Relaxed structures: P-3m1 Sb2Te(0001) on P41212 TeO2(101)

8 cells of Sb2Te(0001) on 3 of TeO2(101), with [11-20] along [10-1]; the film is strained by +4.0% and −4.2% in the plane and +0.7% along its normal. The learned potential PET-MAD placed the film on the substrate, for up to three pairs of terminations. DFT then relaxed up to 6 Å on each side of the interface, with the rest of the substrate held and the rest of the film rigid, and the same atoms of each slab alone.

The strained slab of P-3m1 Sb2Te(0001) alone (48 Sb and 24 Te atoms), relaxed in r2SCAN+rVV10:
72
Lattice="0 8.9761 0 -14.3277 0 0 0 0 28.8" pbc="T T F"
Sb -12.228 1.046 6.742
Sb -5.065 1.046 6.742
Sb -8.647 3.29 6.742
Sb -1.483 3.29 6.742
Sb -12.228 5.534 6.742
Sb -5.065 5.534 6.742
Sb -8.647 7.778 6.742
Sb -1.483 7.778 6.742
Sb -9.793 1.046 8.269
Sb -2.63 1.046 8.269
Sb -13.375 3.29 8.269
Sb -6.211 3.29 8.269
Sb -9.793 5.534 8.269
Sb -2.63 5.534 8.269
Sb -13.375 7.778 8.269
Sb -6.211 7.778 8.269
Sb -7.313 1.043 10.627
Sb -0.149 1.043 10.627
Sb -10.894 3.287 10.627
Sb -3.731 3.287 10.627
Sb -7.313 5.531 10.627
Sb -0.149 5.531 10.627
Sb -10.894 7.775 10.627
Sb -3.731 7.775 10.627
Sb -12.031 1.043 12.145
Sb -4.867 1.043 12.145
Sb -8.449 3.287 12.145
Sb -1.285 3.287 12.145
Sb -12.031 5.531 12.145
Sb -4.867 5.531 12.145
Sb -8.449 7.775 12.145
Sb -1.285 7.775 12.145
Te -9.744 1.044 14.738
Te -2.58 1.044 14.738
Te -13.325 3.288 14.738
Te -6.162 3.288 14.738
Te -9.744 5.532 14.738
Te -2.58 5.532 14.738
Te -13.325 7.777 14.738
Te -6.162 7.777 14.738
Sb -7.317 1.045 16.43
Sb -0.153 1.045 16.43
Sb -10.899 3.289 16.43
Sb -3.735 3.289 16.43
Sb -7.317 5.533 16.43
Sb -0.153 5.533 16.43
Sb -10.899 7.777 16.43
Sb -3.735 7.777 16.43
Te -11.961 1.047 18.354
Te -4.798 1.047 18.354
Te -8.38 3.291 18.354
Te -1.216 3.291 18.354
Te -11.961 5.535 18.354
Te -4.798 5.535 18.354
Te -8.38 7.779 18.354
Te -1.216 7.779 18.354
Sb -9.484 1.049 20.329
Sb -2.32 1.049 20.329
Sb -13.066 3.293 20.329
Sb -5.902 3.293 20.329
Sb -9.484 5.537 20.329
Sb -2.32 5.537 20.329
Sb -13.066 7.781 20.329
Sb -5.902 7.781 20.329
Te -14.184 1.043 22.001
Te -7.02 1.043 22.001
Te -10.602 3.287 22.001
Te -3.439 3.287 22.001
Te -14.184 5.531 22.001
Te -7.02 5.531 22.001
Te -10.602 7.775 22.001
Te -3.439 7.775 22.001

The interface (120 O, 48 Sb and 84 Te atoms), relaxed in r2SCAN+rVV10:
252
Lattice="0 8.9761 0 -14.3277 0 0 0 0 50.4" pbc="T T F"
O -10.459 0.232 6.607
O -5.684 0.232 6.607
O -0.908 0.232 6.607
Te -9.595 7.467 6.708
Te -4.819 7.467 6.708
Te -0.043 7.467 6.708
O -13.607 5.413 6.85
O -8.831 5.413 6.85
O -4.055 5.413 6.85
O -10.3 2.971 7.108
O -5.524 2.971 7.108
O -0.748 2.971 7.108
Te -11.651 1.696 7.437
Te -6.876 1.696 7.437
Te -2.1 1.696 7.437
O -10.955 6.709 7.787
O -6.179 6.709 7.787
O -1.404 6.709 7.787
O -13.293 8.15 8.196
O -8.517 8.15 8.196
O -3.741 8.15 8.196
Te -14.157 4.393 8.332
Te -9.381 4.393 8.332
Te -4.606 4.393 8.332
O -12.764 3.124 8.588
O -7.988 3.124 8.588
O -3.212 3.124 8.588
O -11.216 1.051 9.175
O -6.44 1.051 9.175
O -1.664 1.051 9.175
O -12.707 5.573 9.479
O -7.931 5.573 9.479
O -3.155 5.573 9.479
Te -12.056 7.318 9.47
Te -7.28 7.318 9.47
Te -2.504 7.318 9.47
Te -9.642 1.395 10.619
Te -4.866 1.395 10.619
Te -0.091 1.395 10.619
O -10.198 3.183 10.831
O -5.422 3.183 10.831
O -0.646 3.183 10.831
O -13.669 7.744 10.78
O -8.893 7.744 10.78
O -4.117 7.744 10.78
O -10.7 5.796 11.338
O -5.924 5.796 11.338
O -1.148 5.796 11.338
Te -11.831 4.29 11.64
Te -7.055 4.29 11.64
Te -2.279 4.29 11.64
O -10.784 0.507 11.843
O -6.008 0.507 11.843
O -1.233 0.507 11.843
O -13.172 1.86 12.263
O -8.396 1.86 12.263
O -3.62 1.86 12.263
Te -14.218 7.053 12.466
Te -9.443 7.053 12.466
Te -4.667 7.053 12.466
O -13.095 5.567 12.753
O -8.319 5.567 12.753
O -3.543 5.567 12.753
O -11.283 3.693 13.342
O -6.507 3.693 13.342
O -1.731 3.693 13.342
O -12.596 8.14 13.276
O -7.82 8.14 13.276
O -3.044 8.14 13.276
Te -12.049 0.957 13.477
Te -7.273 0.957 13.477
Te -2.497 0.957 13.477
Te -9.661 3.952 14.673
Te -4.885 3.952 14.673
Te -0.109 3.952 14.673
O -13.671 1.215 14.808
O -8.895 1.215 14.808
O -4.119 1.215 14.808
O -10.208 5.744 14.873
O -5.432 5.744 14.873
O -0.656 5.744 14.873
O -10.707 8.317 15.396
O -5.931 8.317 15.396
O -1.155 8.317 15.396
Te -11.831 6.831 15.684
Te -7.055 6.831 15.684
Te -2.279 6.831 15.684
O -10.784 3.049 15.887
O -6.008 3.049 15.887
O -1.233 3.049 15.887
O -13.172 4.401 16.307
O -8.396 4.401 16.307
O -3.62 4.401 16.307
Te -14.218 0.618 16.51
Te -9.443 0.618 16.51
Te -4.667 0.618 16.51
O -13.095 8.109 16.797
O -8.319 8.109 16.797
O -3.543 8.109 16.797
O -12.596 1.705 17.32
O -7.82 1.705 17.32
O -3.044 1.705 17.32
O -11.283 6.234 17.386
O -6.507 6.234 17.386
O -1.731 6.234 17.386
Te -12.049 3.498 17.521
Te -7.273 3.498 17.521
Te -2.497 3.498 17.521
Te -9.661 6.493 18.716
Te -4.885 6.493 18.716
Te -0.109 6.493 18.716
O -13.671 3.756 18.852
O -8.895 3.756 18.852
O -4.119 3.756 18.852
O -10.208 8.285 18.917
O -5.432 8.285 18.917
O -0.656 8.285 18.917
O -10.707 1.882 19.44
O -5.931 1.882 19.44
O -1.155 1.882 19.44
Te -11.831 0.396 19.727
Te -7.055 0.396 19.727
Te -2.279 0.396 19.727
O -10.784 5.59 19.931
O -6.008 5.59 19.931
O -1.233 5.59 19.931
O -13.172 6.942 20.35
O -8.396 6.942 20.35
O -3.62 6.942 20.35
Te -14.217 3.163 20.574
Te -9.439 3.165 20.574
Te -4.669 3.171 20.573
O -13.094 1.657 20.866
O -8.318 1.656 20.858
O -3.545 1.662 20.862
O -12.599 4.268 21.383
O -7.806 4.256 21.364
O -3.031 4.266 21.368
O -11.279 8.691 21.405
O -6.511 8.683 21.406
O -1.725 8.711 21.418
Te -7.259 6.046 21.563
Te -12.034 6.052 21.566
Te -2.483 6.054 21.564
Te -9.663 0.114 22.692
Te -4.885 0.143 22.674
Te -0.117 0.144 22.745
O -10.307 1.854 22.744
O -5.564 1.872 22.683
O -0.75 1.887 22.77
O -8.842 6.338 22.986
O -13.597 6.396 23.033
O -4.074 6.364 22.981
O -10.426 4.328 23.633
O -5.659 4.304 23.621
O -0.867 4.364 23.622
Te -11.779 3.032 23.9
Te -7.022 3.014 23.86
Te -2.238 3.085 23.88
O -10.881 8.224 23.936
O -6.075 8.28 23.97
O -1.335 8.294 24.028
O -3.786 0.762 24.325
O -8.59 0.624 24.416
O -13.311 0.667 24.43
Te -9.241 5.726 24.736
Te -4.528 5.764 24.72
Te -14.037 5.752 24.758
O -12.739 4.43 25.101
O -7.969 4.381 25.092
O -3.184 4.493 25.087
O -6.468 1.998 25.337
Te -2.486 0 25.449
O -11.213 2.048 25.383
O -1.704 2.094 25.374
Te -7.19 8.886 25.444
O -7.904 7.078 25.472
O -3.35 7.246 25.525
Te -11.921 8.887 25.455
O -12.775 7.157 25.582
Te -9.03 3.31 28.525
Te -5.362 1.052 28.592
Te -1.832 3.329 28.585
Te -12.592 5.528 28.591
Te -5.433 5.554 28.563
Te -9.084 7.839 28.59
Te -12.668 1.111 28.651
Te -1.774 7.718 28.707
Sb -7.884 1.067 30.249
Sb -4.257 3.325 30.249
Sb -11.425 3.365 30.244
Sb -7.873 5.506 30.222
Sb -0.731 1.074 30.328
Sb -0.68 5.481 30.314
Sb -11.483 7.814 30.281
Sb -4.304 7.785 30.275
Te -10.343 1.047 32.227
Te -6.791 3.333 32.211
Te -3.198 5.533 32.25
Te -10.36 5.561 32.226
Te -6.79 7.797 32.209
Te -3.231 1.07 32.254
Te -13.92 3.276 32.279
Te -13.954 7.81 32.276
Sb -12.867 1.06 34.201
Sb -5.703 1.06 34.201
Sb -9.285 3.304 34.201
Sb -2.121 3.304 34.201
Sb -12.867 5.548 34.201
Sb -5.703 5.548 34.201
Sb -9.285 7.792 34.201
Sb -2.121 7.792 34.201
Te -8.127 1.062 35.893
Te -0.963 1.062 35.893
Te -11.709 3.305 35.893
Te -4.545 3.305 35.893
Te -8.127 5.55 35.893
Te -0.963 5.55 35.893
Te -11.709 7.793 35.893
Te -4.545 7.793 35.893
Sb -10.42 1.063 38.483
Sb -3.257 1.063 38.483
Sb -14.002 3.307 38.483
Sb -6.838 3.307 38.483
Sb -10.42 5.551 38.483
Sb -3.257 5.551 38.483
Sb -14.002 7.795 38.483
Sb -6.838 7.795 38.483
Sb -12.875 1.062 39.989
Sb -5.711 1.062 39.989
Sb -9.293 3.306 39.989
Sb -2.129 3.306 39.989
Sb -12.875 5.55 39.989
Sb -5.711 5.55 39.989
Sb -9.293 7.795 39.989
Sb -2.129 7.795 39.989
Sb -8.181 1.067 42.311
Sb -1.017 1.067 42.311
Sb -11.763 3.311 42.311
Sb -4.599 3.311 42.311
Sb -8.181 5.555 42.311
Sb -1.017 5.555 42.311
Sb -11.763 7.799 42.311
Sb -4.599 7.799 42.311
Sb -10.635 1.066 43.828
Sb -3.471 1.066 43.828
Sb -14.217 3.31 43.828
Sb -7.053 3.31 43.828
Sb -10.635 5.554 43.828
Sb -3.471 5.554 43.828
Sb -14.217 7.798 43.828
Sb -7.053 7.798 43.828

The strained slab of P-3m1 Sb2Te(0001) alone (48 Sb and 24 Te atoms), relaxed in r2SCAN+rVV10:
72
Lattice="0 8.9761 0 -14.3277 0 0 0 0 28.8" pbc="T T F"
Te -12.603 1.06 6.78
Te -5.438 1.061 6.779
Te -9.02 3.305 6.78
Te -1.857 3.305 6.779
Te -12.603 5.549 6.78
Te -5.438 5.549 6.778
Te -9.02 7.792 6.779
Te -1.857 7.793 6.779
Sb -7.873 1.058 8.446
Sb -0.711 1.058 8.446
Sb -11.455 3.302 8.446
Sb -4.292 3.303 8.445
Sb -7.873 5.547 8.445
Sb -0.71 5.547 8.445
Sb -11.455 7.791 8.446
Sb -4.292 7.791 8.446
Te -10.371 1.061 10.414
Te -3.208 1.061 10.414
Te -13.954 3.305 10.414
Te -6.79 3.305 10.415
Te -10.371 5.549 10.414
Te -3.208 5.549 10.415
Te -13.953 7.793 10.414
Te -6.79 7.794 10.414
Sb -12.873 1.059 12.369
Sb -5.709 1.059 12.369
Sb -9.291 3.303 12.369
Sb -2.127 3.303 12.369
Sb -12.873 5.547 12.369
Sb -5.709 5.547 12.369
Sb -9.291 7.791 12.369
Sb -2.127 7.791 12.369
Te -8.133 1.061 14.061
Te -0.969 1.061 14.061
Te -11.715 3.305 14.061
Te -4.551 3.305 14.061
Te -8.133 5.549 14.061
Te -0.969 5.549 14.061
Te -11.715 7.793 14.061
Te -4.551 7.793 14.061
Sb -10.426 1.062 16.651
Sb -3.262 1.062 16.651
Sb -14.008 3.306 16.651
Sb -6.844 3.306 16.651
Sb -10.426 5.55 16.651
Sb -3.262 5.55 16.651
Sb -14.008 7.794 16.651
Sb -6.844 7.794 16.651
Sb -12.881 1.062 18.158
Sb -5.717 1.062 18.158
Sb -9.299 3.305 18.158
Sb -2.135 3.305 18.158
Sb -12.881 5.55 18.158
Sb -5.717 5.55 18.158
Sb -9.299 7.794 18.158
Sb -2.135 7.794 18.158
Sb -8.187 1.066 20.479
Sb -1.023 1.066 20.479
Sb -11.769 3.31 20.479
Sb -4.605 3.31 20.479
Sb -8.187 5.554 20.479
Sb -1.023 5.554 20.479
Sb -11.769 7.798 20.479
Sb -4.605 7.798 20.479
Sb -10.641 1.065 21.996
Sb -3.477 1.065 21.996
Sb -14.223 3.309 21.996
Sb -7.059 3.309 21.996
Sb -10.641 5.553 21.996
Sb -3.477 5.553 21.996
Sb -14.223 7.797 21.996
Sb -7.059 7.797 21.996
